Relaxed structures: amorphous Al51Y28Si21 oxide

A learned potential made each cell by melting and quenching, and DFT then relaxed it at 0 K.

A cell of the glass, with its volume free (Al19O61Si8Y11), relaxed in r2SCAN+rVV10:
99
Lattice="10.6167 0 0 0 10.6167 0 0 0 10.6167" pbc="T T T"
O 4.768 0.373 0.042
O 6.427 2.477 0.071
Y 6.548 9.332 0.13
Si 4.906 2.012 0.363
Al 2.031 5.467 0.39
Si 2.026 8.205 0.363
Al 3.142 10.552 0.573
O 6.144 7.041 0.716
O 2.127 1.326 0.802
O 0.449 8.617 0.832
O 8.533 9.993 0.918
O 7.773 4.841 1.026
O 0.401 5.761 1.032
O 2.994 6.941 0.966
O 2.273 3.886 1.14
O 8.76 7.225 1.247
Si 7.438 6.343 1.538
O 2.73 9.296 1.792
O 4.385 2.257 1.857
Y 10.168 4.105 2.042
O 5.63 9.392 2.03
O 8.733 2.136 2.073
Al 2.602 2.501 2.229
Y 4.706 7.459 2.556
O 0.844 2.597 2.857
O 6.811 6.549 3.03
Y 9.252 8.961 3.02
O 0.295 10.522 3.017
Al 1.947 10.02 3.199
O 2.944 0.872 3.51
Si 8.094 2.566 3.512
O 8.486 4.149 3.576
O 9.883 7.061 3.849
Y 5.692 10.569 3.781
Al 0.142 1.412 3.913
O 6.617 2.083 3.902
O 3.204 6.514 4.079
O 2.971 3.301 4.205
O 7.695 9.997 4.183
O 4.659 8.748 4.384
O 9.213 1.917 4.64
Al 2.532 4.986 4.737
O 0.751 5.086 4.748
O 1.979 9.082 4.676
Si 2.73 1.815 4.89
Y 7.334 5.476 4.917
Al 3.301 7.973 5.105
O 5.4 4.616 5.191
Si 10.416 6.345 5.175
O 9.891 9.533 5.234
O 1.214 1.503 5.343
Al 8.472 10.378 5.801
Al 0.73 9.057 5.938
O 3.83 1.342 5.986
Y 5.824 2.676 6.045
O 9.11 6.087 6.136
O 7.772 3.562 6.209
O 0.732 7.292 6.214
O 6.912 0.733 6.42
Al 9.207 2.637 6.431
O 3.052 5.231 6.392
O 5.967 6.782 6.56
Al 4.819 5.346 6.711
O 3.34 8.127 6.877
O 9.455 0.968 6.993
O 7.82 9.182 7.085
O 1.141 9.95 7.37
O 10.301 3.446 7.566
Al 5.02 7.939 7.57
O 5.195 9.792 7.559
O 5.004 3.871 7.717
Si 6.762 10.295 7.675
Y 3.136 0.035 7.855
Y 1.999 6.396 7.875
Y 8.202 7.055 7.934
Al 0.243 0.727 8.066
O 4.282 6.327 8.474
O 1.726 1.578 8.628
Si 9.858 3.96 9.036
O 6.105 8.011 9.01
O 7.154 0.198 9.146
O 7.114 5.609 9.075
O 9.926 5.588 9.142
Al 4.092 4.199 9.162
O 8.367 3.357 9.359
O 2.353 4.619 9.369
O 9.362 8.107 9.472
O 10.15 0.315 9.614
Al 5.661 6.395 9.701
O 3.84 2.564 9.832
O 1.383 7.125 9.826
O 2.729 9.346 9.948
Al 1.897 2.663 10.135
Al 6.957 4.177 10.173
O 0.077 3.182 10.26
O 5.193 4.789 10.397
Al 10.154 6.842 10.536
Al 9.84 9.464 10.451
Y 8.531 1.499 10.584

A cell of the glass, with its volume free (Al20O61Si8Y10), relaxed in r2SCAN+rVV10:
99
Lattice="10.7119 0 0 0 10.7119 0 0 0 10.7119" pbc="T T T"
O 0.755 5.035 0.046
O 6.261 5.09 0.038
O 2.961 9.69 0.017
O 7.809 9.798 0.023
Al 1.279 9.135 0.233
Si 4.262 10.676 0.239
Al 7.067 3.461 0.343
O 9.921 7.694 0.369
Al 4.225 2.948 0.555
O 4.109 7.277 0.595
Y 10.444 1.62 0.671
O 3.668 1.332 0.847
O 3.033 4.211 0.759
O 8.7 3.073 0.929
Al 5.643 6.47 1.004
Si 1.528 4.432 1.34
O 5.392 10.106 1.326
O 5.741 2.98 1.462
O 6.928 7.506 1.681
Al 7.213 9.301 1.671
O 1 2.996 1.804
O 1.127 8.564 1.918
Al 10.097 8.161 2.07
O 4.813 5.886 2.449
O 8.857 9.334 2.449
O 7.463 4.84 2.537
O 1.457 5.589 2.509
Al 8.676 3.581 2.64
Y 2.869 7.393 2.645
O 10.324 1.026 2.742
Al 7.738 6.489 2.948
Al 5.078 10.631 3.002
O 9.485 6.813 3.134
Al 6.087 2.875 3.182
O 7.708 2.302 3.392
O 3.625 9.63 3.374
O 10.029 4.152 3.502
O 6.593 9.843 3.464
O 5.086 1.512 3.703
Al 0.089 5.715 3.779
Y 8.703 0.386 3.987
Si 5.201 5.67 3.992
Y 0.716 2.369 4.061
O 2.56 3.658 4.221
O 6.486 6.682 4.285
O 1.158 7.166 4.318
O 5.47 4.103 4.356
O 3.777 6.238 4.635
O 2.534 1.054 4.764
Si 2.996 10.23 4.792
Al 2.414 5.096 5.143
O 1.678 9.445 5.239
O 9.708 1.753 5.409
Y 4.007 2.591 5.4
O 0.651 5.068 5.437
Y 6.371 8.741 5.455
Si 1.207 7.987 5.733
O 8.393 9.824 5.813
O 4.27 10.002 5.798
O 7.989 7.508 6.525
O 10.5 8.176 6.455
O 3.25 4.665 6.658
O 2.29 7.312 6.684
Al 8.852 2.287 6.843
O 5.175 7.19 6.78
Si 9.032 8.727 6.845
O 9.144 4.053 7.014
Al 0.136 4.46 7.002
Al 3.642 6.331 7.086
O 7.165 1.86 7.181
O 1.027 2.915 7.265
O 4.459 1.928 7.42
Y 7.883 5.742 7.738
O 6.261 9.384 7.671
O 1.559 0.346 7.84
O 6.071 4.478 7.863
Y 3.652 10.663 7.862
O 9.698 1.455 8.235
Si 0.633 1.591 8.225
Al 5.85 2.743 8.215
Si 5.515 8.045 8.159
O 0.822 5.429 8.269
O 8.991 9.299 8.376
O 4.041 8.537 8.642
Y 7.337 0.286 8.851
O 3.67 5.991 8.903
Y 2.275 4.017 9.033
O 9.267 6.475 9.014
O 6.163 6.946 9.139
Al 5.269 5.178 9.261
O 5.073 0.2 9.577
O 4.501 3.481 9.569
O 1.11 2.192 9.69
O 6.895 2.391 9.673
Al 0.129 6.373 9.732
Al 3.24 7.536 9.827
O 1.498 7.66 9.909
Al 9.302 9.034 10.111
O 10.652 10.187 10.534

A cell of the glass, with its volume free (Al19O61Si8Y11), relaxed in r2SCAN+rVV10:
99
Lattice="10.6951 0 0 0 10.6951 0 0 0 10.6951" pbc="T T T"
Y 0.998 3.886 0.064
O 5.314 5.179 0.088
O 9.705 6.924 0.32
Al 9.518 8.713 0.422
Al 0.91 7.2 0.629
O 2.486 8.21 0.683
O 3.305 3.593 0.901
Si 8.773 5.692 0.883
O 9.671 4.361 1.136
O 1.444 5.673 1.182
Y 6.302 9.264 1.16
O 4.416 1.249 1.477
Al 2.777 1.939 1.477
O 0.211 8.679 1.589
Al 6.032 5.061 1.697
O 8.386 8.896 1.696
Y 8.479 2.541 1.826
O 7.476 6.07 1.771
O 6.458 3.423 2.211
O 10.107 1.165 2.31
O 1.383 2.936 2.276
O 6.882 0.319 2.5
O 4.567 8.682 2.54
Y 2.238 9.145 2.631
O 2.035 0.663 2.709
Y 2.724 4.87 2.715
O 4.804 5.914 2.674
Si 0.728 1.633 3.09
O 9.765 6.744 3.115
Al 9.635 8.508 3.077
Y 5.543 1.807 3.381
Si 4.535 7.338 3.45
O 9.403 4.126 3.722
O 3.81 3.309 3.923
O 2.921 7.142 3.859
Al 7.735 0.026 4.008
Si 10.098 5.548 4.132
O 0.399 9.031 4.145
O 8.191 1.731 4.187
O 1.049 5.313 4.25
O 8.488 9.172 4.329
O 0.377 1.987 4.664
O 5.513 7.489 4.71
Al 9.441 2.743 4.795
O 6.332 0.156 5.108
O 3.842 1.179 5.286
Si 3.892 2.803 5.467
Al 2.075 6.165 5.453
O 9.525 6.038 5.609
Si 0.778 8.98 5.733
O 6.907 5.54 5.775
O 3.698 5.723 6.035
Al 5.354 6.271 6.003
O 1.976 10.002 5.952
O 5.347 3.135 6.076
O 1.279 7.515 6.145
Y 7.817 7.814 6.067
O 9.393 3.479 6.363
O 2.776 3.254 6.513
Al 3.26 0.208 6.605
Al 8.283 4.91 6.638
Si 6.269 0.069 6.706
O 10.309 9.092 6.921
O 1.43 5.193 6.955
O 4.796 10.123 7.203
Y 0.651 2.849 7.27
O 5.857 7.414 7.271
O 7.365 9.722 7.297
Al 3.111 4.742 7.522
O 6.536 1.41 7.585
Al 5.837 3.115 7.811
O 8.461 6.4 7.781
Y 10.669 6.498 7.818
O 2.503 1.167 7.916
O 7.443 3.934 8.041
O 10.225 1.047 8.082
O 4.84 4.699 8.187
Al 5.112 8.652 8.329
Al 10.612 10.076 8.377
O 3.536 8.006 8.474
O 10.362 4.148 8.899
Y 8.097 0.631 9.035
Y 6.431 6.155 9.098
O 2.569 4.256 9.174
O 1.483 9.94 9.242
Si 2.444 0.586 9.425
Al 8.676 3.817 9.352
O 5.058 2.573 9.489
O 0.969 7.372 9.524
Al 2.401 8.398 9.641
O 9.451 9.592 9.636
O 6.038 8.253 9.812
O 3.863 10.662 9.871
Al 4.157 4.062 10.04
O 8.037 5.196 10.199
O 8.508 2.358 10.279
O 6.539 0.242 10.472
Al 5.067 1.128 10.506
O 1.893 1.594 10.572

A cell of the glass, with its volume free (Al19O61Si8Y11), relaxed in r2SCAN+rVV10:
99
Lattice="10.4935 0 0 0 10.4935 0 0 0 10.4935" pbc="T T T"
Al 6.41 7.609 0.099
O 8.244 7.569 0.231
O 3.486 8.918 0.201
Al 5.729 4.911 0.427
O 4.556 1.196 0.485
O 8.304 4.941 0.506
O 2.324 5.736 0.487
Y 8.617 10.072 0.534
O 0.528 9.453 0.755
O 0.325 3.574 1.027
Al 4.64 9.978 0.955
O 6.292 9.163 1.095
Si 0.767 1.97 1.198
Si 8.883 6.339 1.152
O 5.414 6.506 1.218
O 0.015 6.199 1.286
Y 1.89 7.787 1.358
O 6.156 3.663 1.513
Y 8.248 2.988 1.698
O 9.951 1.23 1.871
O 1.967 2.004 2.309
Y 4.827 2.214 2.492
O 8.281 6.534 2.624
O 4.852 10.35 2.69
Al 4.762 7.028 2.812
O 8.311 9.436 2.824
O 3.312 7.941 2.98
Al 6.5 9.564 3.046
O 6.941 1.787 3.089
Y 1.031 4.395 3.105
O 3.463 3.834 3.261
O 9.339 3.856 3.342
Al 8.872 7.871 3.552
O 0.083 8.258 3.596
O 5.961 7.965 3.698
Y 10.341 10.464 3.816
Al 2.322 1.745 4.096
O 4.98 5.765 4.141
O 1.973 0.023 4.197
O 2.313 5.814 4.292
Si 3.623 4.877 4.495
Si 7.261 1.354 4.641
O 3.994 1.589 4.7
O 1.156 2.866 4.744
O 6.507 10.4 4.71
O 8.873 1.37 4.754
Si 9.087 4.553 4.765
Y 4.026 9.732 4.773
O 10.352 5.548 4.869
Al 6.524 6.575 4.85
O 7.522 4.985 5.02
O 8.115 7.5 5.055
Y 1.268 7.483 5.33
O 6.774 2.433 5.766
O 3.454 4.176 5.941
O 9.256 3.552 6.105
O 10.241 10.376 6.109
O 2.98 8.467 6.169
Al 9.75 1.689 6.368
O 6.12 6.994 6.547
Y 4.756 2.465 6.653
Al 7.494 4.013 6.737
Y 1.247 4.154 6.68
Al 8.014 7.374 6.799
O 1.32 6.26 7.12
O 5.797 4.36 7.167
O 9.721 7.94 7.236
O 7.58 9.065 7.284
O 0.668 2.13 7.388
Al 9.242 9.776 7.415
O 4.999 10.077 7.385
O 8.133 5.731 7.489
O 8.532 1.108 7.6
Al 5.587 5.931 7.877
Si 6.307 9.567 8.183
Al 0.208 6.9 8.25
Y 3.457 8.501 8.297
O 3.365 2.083 8.372
O 8.038 3.416 8.474
O 3.965 6.266 8.515
Al 1.729 1.511 8.613
O 5.992 2.085 8.637
O 1.875 10.205 8.638
Si 7.612 1.756 8.863
O 1.701 4.246 9.016
Al 8.272 5.062 9.144
O 5.777 8.263 9.051
O 9.791 9.819 9.111
O 7.063 0.009 9.277
O 10.001 5.643 9.268
O 1.219 7.902 9.325
Al 3.136 5.104 9.524
O 6.5 5.785 9.515
Al 4.577 2.278 9.629
Si 0.8 9.483 9.637
O 4.406 4.008 10.109
O 1.158 1.474 10.249
O 8.245 1.735 10.392
Al 0.737 4.962 10.424

A cell of the glass, with its volume free (Al20O61Si8Y10), relaxed in r2SCAN+rVV10:
99
Lattice="10.8507 0 0 0 10.8507 0 0 0 10.8507" pbc="T T T"
O 7.626 4.076 0.037
Al 1.855 10.798 0.117
Y 6.756 2.213 0.185
O 4.887 5.572 0.218
O 3.702 10.185 0.23
O 8.213 0.226 0.328
Al 3.061 5.858 0.519
Al 4.666 8.78 0.624
O 2.792 4.07 0.712
Si 3.522 2.657 0.828
O 9.699 8.836 0.837
O 7.631 6.618 1.038
Al 9.323 7.147 1.04
O 2.311 1.542 1.081
O 1.347 6.215 1.051
O 3.671 7.454 1.477
O 1.505 9.705 1.523
Si 8.501 0.569 1.913
O 5.921 8.713 1.853
O 4.761 2.69 1.965
O 8.021 2.091 2.133
Y 5.667 6.421 2.139
Al 10.72 9.643 2.057
O 10.112 0.425 2.192
O 10.791 4.034 2.295
Si 0.495 5.561 2.263
O 10.022 6.467 2.441
Y 0.802 2.115 2.705
O 6.602 4.423 2.879
O 7.717 10.457 2.932
Y 2.168 8.069 2.97
Si 5.183 3.702 3.203
O 4.112 4.979 3.181
Al 6.664 8.979 3.431
O 1.524 5.858 3.536
Y 8.7 3.859 3.629
O 0.091 8.884 3.6
O 2.307 2.899 3.942
Al 2.616 4.597 4.106
O 6.027 7.316 4.118
O 10.212 2.222 4.405
O 8.155 8.439 4.427
O 5.676 10.043 4.467
O 5.115 2.962 4.618
O 3.456 8.505 4.601
Al 9.763 9.001 4.9
Y 7.374 0.606 4.975
O 8.792 5.733 4.956
O 7.64 2.731 5.112
Al 7.406 6.853 5.151
O 9.591 10.721 5.329
Si 4.373 9.639 5.413
Si 10.362 1.289 5.736
O 3.147 4.752 5.742
O 3.638 0.139 5.769
O 6.2 5.324 5.776
Y 3.281 2.205 5.955
Al 6.34 3.542 5.993
Y 4.354 6.674 5.981
O 0.409 4.921 6.13
Al 10.025 6.088 6.159
O 10.232 7.951 6.246
O 1.021 1.12 6.267
O 4.887 8.765 6.697
O 7.354 7.302 6.879
O 7.086 10.802 6.948
O 5.431 2.368 7.02
O 9.582 1.839 7.072
Al 1.878 4.839 7.058
O 2.426 6.659 7.232
O 7.572 4.126 7.441
Al 6.809 5.725 7.573
O 2.199 3.192 7.656
Al 6.314 1.174 7.925
O 9.642 6.238 7.929
O 5.065 6.029 7.951
Al 10.033 8.007 8.048
Al 8.641 2.921 8.112
Y 6.57 8.993 8.146
Y 0.783 1.784 8.422
Si 1.877 6.886 8.735
O 1.199 5.379 8.91
O 0.741 8.018 8.89
O 8.954 9.114 8.918
O 5.503 0.06 8.981
O 7.495 1.925 8.993
O 10.03 3.473 9.044
Al 10.347 5.167 9.141
O 2.412 0.6 9.322
O 7.044 6.189 9.34
Al 5.012 6.537 9.606
Al 4.067 0.474 9.778
O 3.1 6.825 9.803
O 5.402 8.226 9.965
O 0.123 0.118 10.289
Al 9.471 10.069 10.319
O 4.489 2.075 10.472
O 9.489 5.961 10.511
Si 7.82 5.601 10.605

A cell of the glass, with its volume free (Al19O61Si8Y11), relaxed in r2SCAN+rVV10:
99
Lattice="10.77 0 0 0 10.77 0 0 0 10.77" pbc="T T T"
Si 10.532 2.777 0.091
Y 2.639 9.692 0.122
O 1.338 5.944 0.295
O 6.904 0.499 0.799
O 2.721 1.169 0.8
O 9.87 4.075 0.812
O 6.149 8.411 0.846
Al 8.608 0.836 0.955
Al 5.295 3.975 1.079
Y 7.615 6.805 1.106
O 9.764 7.319 1.077
O 0.302 1.878 1.334
O 6.975 4.561 1.315
O 3.976 5.339 1.255
Al 10.612 8.986 1.396
O 9.272 10.108 1.428
Al 8.453 3.81 1.888
O 1.311 10.174 1.88
Si 1.546 1.034 1.969
Y 0.307 5.824 2.142
O 8.53 2.071 2.243
Y 6.433 9.895 2.48
O 4.973 3.307 2.63
O 2.561 7.116 2.662
Si 3.363 5.673 2.79
O 9.075 4.989 3.048
O 0.093 8.161 3.123
O 4.696 0.489 3.192
O 2.278 1.744 3.279
Al 4.033 2.101 3.336
O 2.216 4.661 3.3
O 7.287 7.679 3.257
O 10.76 0.791 3.718
Al 9.055 1.128 3.705
O 4.713 5.909 3.724
O 4.865 8.775 3.787
Al 1.69 8.088 3.861
O 8.009 10.504 3.917
Al 5.741 7.344 4.014
O 2.306 9.668 4.375
Al 4.008 10.146 4.355
Y 9.047 8.641 4.559
Al 9.097 5.007 4.778
O 8.857 2.36 4.88
Al 0.889 10.681 4.902
O 3.975 2.725 5.082
Y 1.578 2.948 5.289
O 1.51 7.032 5.268
O 10.721 4.517 5.372
O 9.382 6.637 5.42
O 7.615 4.432 5.529
Y 5.395 4.628 5.509
O 5.992 6.987 5.693
O 10.631 9.532 5.728
O 4.514 0.031 5.893
O 6.402 2.328 6.111
Si 7.926 2.871 6.056
Al 0.163 6.135 6.067
O 1.388 0.954 6.214
Al 4.773 1.717 6.32
O 3.552 5.952 6.787
O 7.649 8.77 6.829
Al 2.273 7.153 6.886
Si 6.523 7.556 7.112
O 2.367 3.561 7.237
O 8.747 2.813 7.419
O 2.373 8.779 7.375
O 4.945 4.039 7.593
O 7.212 6.235 7.714
O 0.855 6.381 7.655
Si 3.415 4.652 7.77
Y 0.603 10.138 7.785
Y 4.009 10.052 7.886
O 9.113 0.138 7.983
O 4.451 1.615 8.058
O 5.378 8.158 8.094
Si 8.493 9.389 8.156
O 9.813 8.505 8.325
Al 8.498 1.671 8.661
Al 5.714 2.839 8.889
O 6.803 1.34 8.999
O 2.274 0.119 9.051
O 7.057 3.963 9.147
Si 7.231 5.547 9.194
O 3.169 4.924 9.321
O 7.464 9.421 9.389
Y 2.791 2.236 9.603
O 0.776 2.979 9.687
Y 10.594 6.918 9.697
O 8.603 6.016 9.896
O 4.844 9.948 9.942
Al 5.328 8.028 10.041
Al 6.418 10.7 10.021
O 6.081 6.348 10.066
O 9.24 1.802 10.31
O 3.594 7.662 10.329
O 4.833 3.027 10.429
Al 3.022 6.04 10.642
O 0.697 8.816 10.551
